Computed properties of La2In2Ge2O (I4/mmm)

This crystal was built from La2Y2Ge2O (I4/mmm; itself a constructed crystal) by replacing Y by In.

Method
Our DFT code relaxed the cell in PBEsol, with our DFT code's soft PAW datasets, plane waves to 420 eV, Gaussian smearing of 0.1 eV. A copy was also relaxed with the hybrid HSE06 (our DFT code), the machine-learned potential SevenNet-0 and r2SCAN (our DFT code).

Computing times, on virtual CPUs of a shared AMD EPYC server
Method | k-points | One run
PBEsol (our DFT code) | 8×8×8 | 38 s on 1 CPU
r2SCAN (our DFT code) | 8×8×8 | 51 s on 1 CPU
mBEEF (VASP) | 8×8×8 | not given
HSE06 (our DFT code) | 7×7×7 | 2 min on 16 CPUs
SevenNet-0 | n/a | under 1 s on 1 CPU
One run is the wall time to compute the 7-atom cell from scratch, at fixed geometry with those k-points, plus any analysis of its bands, orbitals and charges, which differs between methods.

A machine-learned potential finds that this structure, once disturbed, distorts and gains at least 33 meV per atom. HSE06 tends to make a metal's bands too wide and its moments too large, so a GGA is often nearer to measurement. The density of states is a broadened average over interpolated bands, and can be 20% or more from the value at the Fermi level itself.

Structure
data_La2In2Ge2O
_symmetry_space_group_name_H-M 'I4/mmm'
_symmetry_Int_Tables_number 139
_cell_length_a 4.581
_cell_length_b 4.581
_cell_length_c 15.371
_cell_angle_alpha 90
_cell_angle_beta 90
_cell_angle_gamma 90
loop_
_atom_site_label
_atom_site_fract_x
_atom_site_fract_y
_atom_site_fract_z
O1 0 0 0
Ge1 0 0 0.365
In1 0 0.5 0
La1 0 0 0.1614

Stability
At 0 K, PBEsol finds no imaginary vibration at the zone centre, though SevenNet-0 finds it unstable, with imaginary vibration in a supercell of 56 atoms (down to 48i cm⁻¹).

Properties
Property | PBEsol | HSE06 | SevenNet-0 | r2SCAN
Formation energy (eV/atom) | −0.860 | −0.869 | −0.929 | −0.938
Volume per atom (Å³) | 23.04 | 23.55 | 24.40 | 23.75
Bulk modulus (GPa) | 68 | n/a | 52 | 65
Density of states at E_F (states/eV per atom) | 0.55 | 0.37 | n/a | 0.50
Shear modulus (GPa) | 36 | n/a | 24 | 36
Debye temperature from elasticity (K) | 268 | n/a | 222 | 266

It has no band gap in PBEsol, and the states at the Fermi level are mainly La d and Ge p. It has none in HSE06 either.